Relaxed structures from a DFT study of Ge on Si's site next to interstitial H in Si (Fd-3m)

They can include metastable forms, forms that only their symmetry keeps from distorting, and reference structures, such as a clean host or a free molecule. Many lattices were held, and may come from another functional. Learned potentials proposed many of the starting structures, and made any amorphous part.

A supercell with the defect (1 Ge, 1 H and 215 Si atoms, charge -1), relaxed in r2SCAN:
217
Lattice="16.3327 0 0 0 0 16.3327 0 -16.3327 0" pbc="T T T"
Si 0.682 -15.653 0.682
Si 6.128 -15.67 0.698
Si 11.561 -15.655 0.683
Si 3.402 -12.927 0.679
Si 8.844 -12.938 0.683
Si 14.289 -12.932 0.681
Si 0.679 -10.208 0.681
Si 6.124 -10.209 0.68
Si 11.568 -10.21 0.681
Si 3.399 -7.486 0.681
Si 8.846 -7.484 0.682
Si 14.291 -7.487 0.681
Si 0.68 -4.768 0.681
Si 6.13 -4.77 0.654
Si 11.573 -4.764 0.679
Si 3.396 -2.036 0.654
Si 8.83 -2.039 0.698
Si 14.291 -2.042 0.68
Si 4.767 -14.287 2.03
Si 15.653 -14.291 2.041
Si 2.041 -11.568 2.041
Si 7.486 -11.57 2.041
Si 12.928 -11.571 2.043
Si 15.648 -8.851 2.042
Si 4.765 -8.846 2.04
Si 10.208 -8.847 2.041
Si 2.031 -6.135 2.045
Si 7.486 -6.12 2.041
Si 12.932 -6.126 2.041
Si 4.724 -3.442 1.975
Si 10.213 -3.4 2.03
Si 15.654 -3.402 2.04
Si 2.046 -0.68 2.041
Si 12.929 -0.68 2.041
Si 10.196 -14.303 2.054
Ge 7.366 -0.801 2.161
Si 8.829 -15.67 3.4
Si 14.291 -15.652 3.403
Si 3.396 -15.626 3.397
Si 0.676 -12.926 3.404
Si 6.125 -12.933 3.403
Si 11.565 -12.934 3.401
Si 3.403 -10.207 3.403
Si 8.847 -10.209 3.403
Si 14.288 -10.211 3.403
Si 0.674 -7.493 3.401
Si 6.125 -7.486 3.403
Si 11.573 -7.491 3.404
Si 3.397 -4.77 3.388
Si 8.874 -4.771 3.397
Si 14.292 -4.764 3.403
Si 0.68 -2.042 3.403
Si 11.566 -2.042 3.403
Si 5.876 -2.291 3.652
H 4.93 -3.237 4.598
Si 2.034 -14.285 4.763
Si 7.498 -14.287 4.761
Si 12.931 -14.288 4.763
Si 4.765 -11.569 4.763
Si 10.211 -11.568 4.763
Si 15.651 -11.566 4.763
Si 2.043 -8.844 4.763
Si 7.488 -8.846 4.763
Si 12.933 -8.848 4.763
Si 4.772 -6.114 4.756
Si 10.215 -6.132 4.763
Si 15.655 -6.124 4.763
Si 2.053 -3.395 4.756
Si 7.553 -3.443 4.804
Si 12.93 -3.402 4.763
Si 10.212 -0.669 4.761
Si 15.654 -0.679 4.763
Si 4.724 -0.614 4.803
Si 0.68 -15.653 6.129
Si 11.573 -15.651 6.125
Si 6.13 -15.626 6.132
Si 3.402 -12.93 6.125
Si 8.848 -12.927 6.125
Si 14.291 -12.929 6.125
Si 0.682 -10.207 6.124
Si 6.125 -10.207 6.125
Si 11.57 -10.208 6.125
Si 3.411 -7.479 6.116
Si 8.847 -7.487 6.129
Si 14.293 -7.485 6.124
Si 0.687 -4.755 6.116
Si 6.14 -4.77 6.132
Si 11.569 -4.764 6.125
Si 3.397 -2.027 6.131
Si 8.874 -2.036 6.132
Si 14.292 -2.042 6.125
Si 4.764 -14.285 7.493
Si 10.209 -14.29 7.485
Si 15.652 -14.29 7.485
Si 2.042 -11.568 7.485
Si 7.486 -11.568 7.487
Si 12.931 -11.568 7.485
Si 4.765 -8.844 7.485
Si 10.209 -8.847 7.485
Si 15.654 -8.845 7.485
Si 2.048 -6.119 7.48
Si 7.483 -6.136 7.497
Si 12.931 -6.124 7.485
Si 4.772 -3.395 7.475
Si 10.215 -3.402 7.494
Si 15.655 -3.402 7.485
Si 2.031 -0.684 7.496
Si 7.486 -0.68 7.481
Si 12.932 -0.68 7.487
Si 3.399 -15.653 8.848
Si 8.846 -15.653 8.845
Si 14.291 -15.653 8.848
Si 0.681 -12.931 8.847
Si 11.569 -12.93 8.848
Si 3.403 -10.207 8.846
Si 8.847 -10.208 8.848
Si 14.292 -10.207 8.847
Si 0.685 -7.482 8.843
Si 11.569 -7.486 8.847
Si 3.411 -4.755 8.841
Si 8.847 -4.768 8.848
Si 14.293 -4.763 8.846
Si 6.125 -2.042 8.847
Si 6.123 -12.926 8.852
Si 6.128 -7.495 8.856
Si 0.674 -2.04 8.854
Si 11.573 -2.043 8.852
Si 2.043 -14.29 10.208
Si 7.486 -14.291 10.208
Si 12.93 -14.291 10.209
Si 4.764 -11.566 10.209
Si 10.208 -11.57 10.209
Si 15.653 -11.569 10.208
Si 7.486 -8.852 10.213
Si 2.042 -8.845 10.206
Si 12.931 -8.847 10.208
Si 4.764 -6.124 10.205
Si 10.209 -6.124 10.209
Si 15.654 -6.124 10.206
Si 2.043 -3.402 10.205
Si 7.488 -3.402 10.207
Si 12.934 -3.402 10.209
Si 4.765 -0.679 10.207
Si 10.208 -0.68 10.208
Si 15.648 -0.681 10.212
Si 0.679 -15.653 11.569
Si 6.124 -15.652 11.57
Si 11.568 -15.653 11.571
Si 3.402 -12.929 11.569
Si 8.846 -12.931 11.571
Si 14.291 -12.93 11.57
Si 0.681 -10.207 11.568
Si 6.125 -10.211 11.572
Si 11.569 -10.208 11.57
Si 3.403 -7.485 11.568
Si 8.847 -7.487 11.569
Si 14.292 -7.486 11.568
Si 0.682 -4.763 11.568
Si 6.125 -4.764 11.568
Si 11.57 -4.764 11.569
Si 3.403 -2.042 11.568
Si 8.847 -2.042 11.57
Si 14.288 -2.042 11.572
Si 4.764 -14.288 12.929
Si 10.206 -14.294 12.934
Si 15.652 -14.291 12.931
Si 2.042 -11.569 12.93
Si 7.484 -11.571 12.932
Si 12.93 -11.57 12.931
Si 4.764 -8.848 12.927
Si 10.208 -8.848 12.931
Si 15.653 -8.847 12.93
Si 2.042 -6.124 12.929
Si 7.486 -6.126 12.929
Si 12.931 -6.124 12.93
Si 4.765 -3.402 12.93
Si 10.211 -3.402 12.929
Si 15.651 -3.402 12.927
Si 2.041 -0.68 12.929
Si 7.486 -0.68 12.931
Si 12.928 -0.682 12.932
Si 3.402 -15.651 14.288
Si 8.844 -15.655 14.299
Si 14.289 -15.653 14.293
Si 0.68 -12.93 14.291
Si 6.127 -12.934 14.295
Si 11.568 -12.932 14.293
Si 3.402 -10.208 14.29
Si 8.846 -10.21 14.293
Si 14.291 -10.208 14.292
Si 0.681 -7.486 14.292
Si 6.123 -7.491 14.287
Si 11.569 -7.487 14.291
Si 3.402 -4.764 14.291
Si 8.848 -4.764 14.288
Si 14.291 -4.764 14.29
Si 0.676 -2.043 14.287
Si 6.125 -2.042 14.294
Si 11.565 -2.04 14.295
Si 4.764 -11.568 15.649
Si 4.764 -6.132 15.646
Si 2.034 -3.402 15.646
Si 7.498 -3.4 15.648
Si 12.931 -3.402 15.649
Si 4.767 -0.669 15.648
Si 2.043 -14.29 15.651
Si 7.474 -14.303 15.664
Si 12.926 -14.294 15.655
Si 10.206 -11.573 15.655
Si 15.652 -11.57 15.653
Si 2.043 -8.847 15.651
Si 7.486 -8.847 15.652
Si 12.93 -8.848 15.653
Si 10.209 -6.124 15.651
Si 15.652 -6.124 15.651
Si 10.197 -0.693 15.664
Si 15.653 -0.68 15.652
